Relaxed structures from a DFT study of interstitial Cl in amorphous In-Zn oxide (In:Zn = 1:2)

They can include metastable forms and reference structures, such as a clean host or a free molecule. Learned potentials proposed many of the starting structures, and made any amorphous part.

A periodic cell (ClIn24O84Zn48, charge -1), relaxed in r2SCAN:
157
Lattice="12.4378 0 0 0 12.4378 0 0 0 12.4378" pbc="T T T"
O 12.423 1.977 0.115
Zn 4.335 7.676 0.072
In 11.471 8.211 0.245
In 12.411 12.17 0.201
O 2.05 0.166 0.291
In 2.192 2.327 0.333
O 10.329 12.042 0.432
O 6.493 0.899 0.714
Cl 6.673 7.751 0.725
O 4.604 10.701 0.861
Zn 8.377 1.508 1.057
Zn 10.257 5.496 1.186
O 7.877 10.269 1.254
Zn 6.389 11.506 1.324
Zn 5.898 3.042 1.461
O 8.492 4.703 1.454
O 3.782 3.023 1.567
O 1.658 5.779 1.563
O 9.959 7.445 1.642
Zn 2.973 11.665 1.635
Zn 11.712 2.448 1.869
Zn 1.928 7.895 1.868
In 3.723 5.284 1.955
O 0.035 8.378 2.105
Zn 7.257 5.908 2.241
O 4.018 7.505 2.19
O 10.019 1.613 2.284
O 11.227 4.33 2.373
O 5.684 4.834 2.444
Zn 4.116 9.471 2.366
O 2.251 10.004 2.422
O 12.297 11.91 2.37
Zn 10.269 12.086 2.426
O 1.172 2.538 2.581
O 7.431 2.451 2.596
In 8.56 8.874 2.648
Zn 0.399 10.128 2.982
In 9.183 3.507 3.112
O 6.126 12.001 3.204
O 3.072 0.373 3.294
Zn 1.062 0.634 3.322
In 0.747 4.766 3.255
Zn 11.191 7.434 3.26
O 7.219 7.457 3.444
O 9.35 10.758 3.468
In 3.246 2.539 3.641
Zn 6.483 1.41 3.872
O 2.838 4.673 3.854
Zn 5.322 7.7 3.852
Zn 4.522 11.69 4.139
O 4.783 9.59 4.202
Zn 7.487 11.241 4.342
Zn 6.048 4.54 4.39
O 8.07 4.895 4.449
O 12.365 6.421 4.361
O 9.718 7.949 4.375
O 5.203 2.75 4.481
O 12.029 9.723 4.75
O 10.009 2.749 4.899
Zn 8.247 6.848 5.04
O 5.23 6.238 5.108
O 2.613 7.744 5.07
O 0.495 0.687 5.153
Zn 0.755 8.172 5.212
O 7.522 0.533 5.251
O 0.362 3.945 5.251
Zn 3.284 5.947 5.331
In 9.928 9.818 5.338
Zn 11.81 2.239 5.402
O 7.74 9.681 5.37
Zn 9.335 1.079 5.502
O 2.838 2.121 5.778
Zn 12.279 11.422 5.834
In 3.535 9.502 5.925
Zn 2.392 0.225 5.995
Zn 8.477 3.846 6.037
O 4.183 11.762 5.996
O 10.255 11.918 6.007
O 1.758 10.732 6.118
In 11.793 5.549 6.26
Zn 4.644 2.898 6.388
O 6.444 4.21 6.749
In 1.657 3.476 6.88
O 3.45 4.656 6.88
Zn 6.035 6.142 6.879
O 7.765 7.116 6.943
O 12.401 7.481 6.887
O 9.989 4.845 6.993
Zn 7.158 0.745 7.151
O 8.521 2.233 7.202
In 7.243 9.321 7.294
O 11.943 2.397 7.381
O 9.829 9.492 7.452
O 5.415 1.539 7.627
O 2.543 8.622 7.687
O 5.089 9.792 7.676
O 12.138 11.54 7.921
O 0.705 5.131 7.962
O 7.708 11.495 7.967
In 4.589 12.021 8.039
Zn 11.308 8.419 8.106
In 9.903 11.627 8.086
Zn 8.857 5.992 8.179
Zn 1.357 7.039 8.237
In 1.541 10.431 8.229
In 10.13 3.061 8.357
O 2.506 12.33 8.42
O 5.243 6.877 8.49
In 6.663 3.249 8.574
Zn 3.835 5.468 8.619
In 0.281 0.981 8.705
O 1.779 2.562 8.819
O 10.173 7.086 9.116
In 3.97 8.493 9.127
O 8.467 4.28 9.24
O 10.345 1.075 9.272
O 7.454 9.028 9.388
O 0.303 9.089 9.359
O 4.841 4.041 9.537
Zn 0.755 4.064 9.634
O 2.616 6.615 9.682
Zn 9.372 8.799 9.666
Zn 7.008 10.969 9.74
O 7.156 1.722 9.813
Zn 3.311 2.94 9.941
O 11.311 3.888 10.014
Zn 6.454 7.46 9.966
O 9.977 10.667 9.984
O 5.218 11.763 10.083
Zn 11.858 10.682 10.203
O 2.795 10.276 10.265
Zn 11.047 5.876 10.368
Zn 8.815 0.946 10.473
O 0.49 12.347 10.495
Zn 2.531 12.331 10.621
O 5.028 8.582 10.901
O 7.054 5.966 10.951
O 3.666 1.495 11.141
Zn 1.453 9.142 11.137
In 5.792 1.187 11.249
O 7.766 11.918 11.194
O 1.921 3.923 11.253
Zn 5.349 4.892 11.272
Zn 11.068 2.61 11.427
Zn 4.486 10.425 11.388
In 8.197 4.151 11.45
O 12.373 6.725 11.5
O 9.602 8.603 11.66
O 9.745 5.575 11.761
In 1.922 6.012 11.753
O 9.226 2.35 11.877
Zn 8.482 7.054 11.922
O 6.294 3.364 11.998
O 12.36 10.033 12.05
In 9.108 10.633 12.053
O 4.023 5.743 12.303
O 2.381 8.039 12.362

A periodic cell (ClIn24O84Zn48, charge -1), relaxed in HSE06:
157
Lattice="12.4378 0 0 0 12.4378 0 0 0 12.4378" pbc="T T T"
O 12.419 1.981 0.122
Zn 4.326 7.655 0.061
In 11.475 8.219 0.241
In 12.419 12.172 0.204
O 2.041 0.187 0.298
In 2.18 2.332 0.34
O 10.352 12.013 0.423
O 6.495 0.886 0.696
Cl 6.669 7.761 0.716
O 4.602 10.698 0.862
Zn 8.358 1.54 1.043
Zn 10.251 5.496 1.202
O 7.891 10.261 1.251
Zn 6.388 11.498 1.334
Zn 5.891 3.069 1.458
O 8.5 4.711 1.492
O 3.76 3.029 1.567
O 1.654 5.773 1.566
O 9.967 7.454 1.632
Zn 2.978 11.673 1.627
Zn 1.918 7.893 1.847
Zn 11.702 2.457 1.871
In 3.707 5.285 1.952
O 0.029 8.38 2.097
Zn 7.243 5.918 2.232
O 4.015 7.502 2.184
O 10 1.616 2.268
O 11.234 4.331 2.385
O 5.665 4.852 2.436
Zn 4.096 9.464 2.366
O 2.244 10.01 2.404
O 12.303 11.916 2.368
Zn 10.275 12.088 2.413
O 1.164 2.543 2.597
O 7.417 2.464 2.59
In 8.572 8.877 2.64
Zn 0.397 10.129 2.977
In 9.174 3.501 3.119
O 6.124 11.994 3.215
O 3.076 0.381 3.293
Zn 1.066 0.638 3.328
In 0.744 4.765 3.261
Zn 11.196 7.445 3.266
O 7.22 7.477 3.428
O 9.35 10.756 3.466
In 3.24 2.544 3.639
O 2.831 4.672 3.844
Zn 6.484 1.407 3.862
Zn 5.321 7.705 3.85
Zn 4.518 11.684 4.149
O 4.753 9.585 4.209
Zn 7.507 11.254 4.346
Zn 6.047 4.539 4.375
O 12.352 6.408 4.369
O 9.709 7.967 4.358
O 5.195 2.751 4.467
O 8.065 4.888 4.458
O 12.027 9.717 4.75
O 10.018 2.739 4.886
Zn 8.242 6.857 5.024
O 5.238 6.238 5.104
O 2.611 7.744 5.105
O 7.529 0.547 5.246
O 0.5 0.685 5.161
Zn 0.749 8.161 5.23
O 0.385 3.949 5.267
Zn 3.294 5.942 5.323
In 9.926 9.821 5.334
Zn 11.825 2.251 5.416
O 7.747 9.695 5.388
Zn 9.339 1.081 5.52
O 2.84 2.126 5.774
Zn 12.28 11.42 5.838
In 3.522 9.505 5.932
Zn 2.39 0.225 6
Zn 8.488 3.847 6.044
O 4.172 11.751 6.008
O 10.257 11.912 6.014
O 1.754 10.722 6.133
In 11.814 5.533 6.272
Zn 4.654 2.884 6.378
O 6.442 4.196 6.766
In 1.68 3.476 6.886
O 3.454 4.657 6.882
Zn 6.042 6.131 6.875
O 7.764 7.115 6.934
O 12.404 7.457 6.9
O 10.01 4.842 6.995
Zn 7.168 0.744 7.146
O 8.532 2.234 7.204
In 7.239 9.324 7.292
O 11.933 2.399 7.395
O 9.854 9.491 7.439
O 5.42 1.519 7.623
O 2.551 8.64 7.707
O 5.095 9.792 7.675
O 12.147 11.55 7.928
O 0.724 5.12 7.958
O 7.726 11.494 7.96
In 4.584 12.015 8.043
Zn 11.319 8.416 8.109
In 9.912 11.608 8.082
Zn 8.878 5.998 8.163
Zn 1.373 7.036 8.237
In 1.545 10.44 8.235
In 10.126 3.058 8.359
O 2.517 12.321 8.422
O 5.242 6.878 8.485
In 6.653 3.242 8.577
Zn 3.845 5.465 8.623
In 0.255 0.984 8.708
O 1.773 2.548 8.813
O 10.174 7.092 9.125
In 3.983 8.493 9.116
O 8.459 4.274 9.227
O 10.336 1.071 9.259
O 7.452 9.025 9.371
O 0.309 9.108 9.354
O 4.836 4.03 9.543
Zn 0.747 4.047 9.623
O 2.618 6.609 9.684
Zn 9.365 8.802 9.67
Zn 7.017 10.977 9.726
O 7.136 1.729 9.82
Zn 3.298 2.933 9.953
O 11.305 3.886 10.011
Zn 6.448 7.462 9.965
O 9.983 10.662 9.975
O 5.226 11.763 10.077
Zn 11.86 10.688 10.21
O 2.798 10.291 10.276
Zn 11.033 5.877 10.386
Zn 8.804 0.951 10.463
O 0.481 12.365 10.496
Zn 2.52 12.341 10.611
O 5.016 8.575 10.891
O 7.061 5.973 10.955
O 3.672 1.491 11.147
Zn 1.463 9.151 11.135
In 5.785 1.184 11.25
O 7.784 11.906 11.183
O 1.907 3.919 11.258
Zn 5.356 4.889 11.276
Zn 11.065 2.608 11.427
In 8.195 4.153 11.416
Zn 4.491 10.421 11.384
O 12.366 6.718 11.519
O 9.608 8.611 11.664
O 9.732 5.555 11.774
In 1.915 6.004 11.753
O 9.218 2.362 11.859
Zn 8.496 7.052 11.947
O 6.313 3.371 12.001
O 12.37 10.032 12.05
In 9.112 10.634 12.051
O 4.011 5.725 12.303
O 2.375 8.02 12.349

A periodic cell (In24O84Zn48), relaxed in r2SCAN:
156
Lattice="12.4378 0 0 0 12.4378 0 0 0 12.4378" pbc="T T T"
O 12.414 1.974 0.096
Zn 4.357 7.695 0.093
In 11.462 8.217 0.164
In 12.377 12.167 0.165
O 2.025 0.147 0.27
In 2.199 2.304 0.309
O 10.284 11.996 0.432
O 6.492 0.863 0.698
O 4.547 10.703 0.876
Zn 8.372 1.516 1.016
O 7.643 9.987 1.031
Zn 10.364 5.393 1.111
Zn 6.357 11.461 1.311
O 8.554 4.644 1.394
Zn 5.87 2.984 1.454
O 9.832 7.375 1.511
O 3.775 3.023 1.55
O 1.67 5.867 1.604
Zn 2.914 11.63 1.628
Zn 1.82 7.931 1.797
Zn 11.747 2.442 1.868
In 3.734 5.31 1.96
O 4.229 7.517 2.077
O 12.333 8.382 2.061
Zn 7.31 5.782 2.221
O 10.036 1.626 2.251
O 12.28 11.917 2.347
O 11.263 4.323 2.388
O 5.692 4.801 2.418
Zn 4.059 9.453 2.367
O 2.174 9.916 2.384
Zn 10.263 12.113 2.419
O 7.439 2.436 2.575
O 1.184 2.541 2.585
In 8.54 8.9 2.554
Zn 0.323 10.12 2.954
In 9.2 3.477 3.1
O 7.17 7.444 3.137
Zn 11.117 7.379 3.202
O 6.123 11.996 3.184
O 3.049 0.341 3.277
Zn 1.047 0.628 3.321
In 0.768 4.794 3.277
O 9.256 10.77 3.363
In 3.236 2.528 3.623
Zn 5.355 7.72 3.801
Zn 6.491 1.405 3.861
O 2.864 4.682 3.851
Zn 4.512 11.687 4.124
O 4.764 9.588 4.183
O 12.305 6.434 4.347
O 9.638 7.972 4.251
Zn 6.018 4.542 4.391
O 8.057 4.924 4.378
Zn 7.426 11.234 4.377
O 5.197 2.742 4.459
O 11.981 9.716 4.722
O 10 2.755 4.904
Zn 8.167 6.885 4.922
O 2.601 7.738 5.025
O 5.273 6.287 5.098
O 0.486 0.68 5.154
Zn 0.738 8.169 5.175
O 7.5 0.533 5.271
O 0.372 3.966 5.258
Zn 3.312 5.965 5.332
O 7.697 9.628 5.314
In 9.883 9.826 5.264
Zn 11.818 2.251 5.403
Zn 9.313 1.087 5.501
O 2.829 2.123 5.762
Zn 12.265 11.405 5.819
In 3.535 9.482 5.914
Zn 2.378 0.215 5.991
Zn 8.461 3.891 6.01
O 4.165 11.741 5.984
O 10.231 11.907 5.953
O 1.74 10.694 6.092
In 11.798 5.556 6.281
Zn 4.64 2.877 6.366
O 6.442 4.23 6.716
In 1.677 3.496 6.883
O 3.478 4.681 6.885
Zn 6.032 6.16 6.906
O 7.765 7.126 6.852
O 12.43 7.489 6.873
O 9.978 4.846 7.001
Zn 7.158 0.767 7.187
O 8.494 2.291 7.21
In 7.268 9.298 7.28
O 11.945 2.413 7.373
O 9.802 9.482 7.379
O 5.393 1.544 7.62
O 2.619 8.604 7.696
O 5.125 9.781 7.683
O 7.705 11.48 7.937
O 12.129 11.522 7.897
O 0.719 5.146 7.977
Zn 11.3 8.444 8.047
In 9.896 11.608 8.049
In 4.589 12.01 8.023
Zn 8.838 6.035 8.131
Zn 1.384 7.062 8.24
In 1.557 10.404 8.199
In 10.119 3.072 8.344
O 2.498 12.314 8.393
In 6.648 3.282 8.564
Zn 3.867 5.484 8.635
O 5.359 6.846 8.613
In 0.274 0.973 8.673
O 1.788 2.559 8.809
O 10.189 7.096 9.06
O 10.328 1.066 9.216
In 4.055 8.491 9.16
O 8.344 4.422 9.294
O 0.312 9.075 9.321
O 7.46 8.994 9.385
Zn 0.749 4.047 9.632
O 4.853 4.061 9.577
O 2.661 6.644 9.683
Zn 9.374 8.769 9.661
Zn 7.006 10.944 9.71
O 7.141 1.712 9.752
Zn 3.319 2.932 9.929
O 9.969 10.646 9.948
O 11.292 3.88 9.98
Zn 6.534 7.445 10.143
O 5.219 11.745 10.067
O 2.833 10.251 10.236
Zn 11.854 10.677 10.156
Zn 11.052 5.883 10.306
Zn 8.809 0.971 10.427
O 0.483 12.345 10.466
Zn 2.522 12.322 10.597
O 5.098 8.592 11.008
O 3.673 1.481 11.127
Zn 1.467 9.146 11.098
O 7.756 11.941 11.146
In 5.812 1.154 11.217
O 1.919 3.928 11.251
Zn 11.052 2.635 11.427
Zn 5.314 4.842 11.35
Zn 4.483 10.444 11.405
In 8.188 4.222 11.505
O 7.017 6.209 11.53
O 12.382 6.714 11.463
O 9.593 8.617 11.64
O 9.802 5.569 11.73
In 1.935 6.023 11.728
O 9.205 2.368 11.839
O 6.313 3.345 11.992
O 12.37 10.037 12.006
In 9.05 10.628 12.014
Zn 8.595 7.085 12.239
O 4.01 5.757 12.314
O 2.377 8.044 12.342
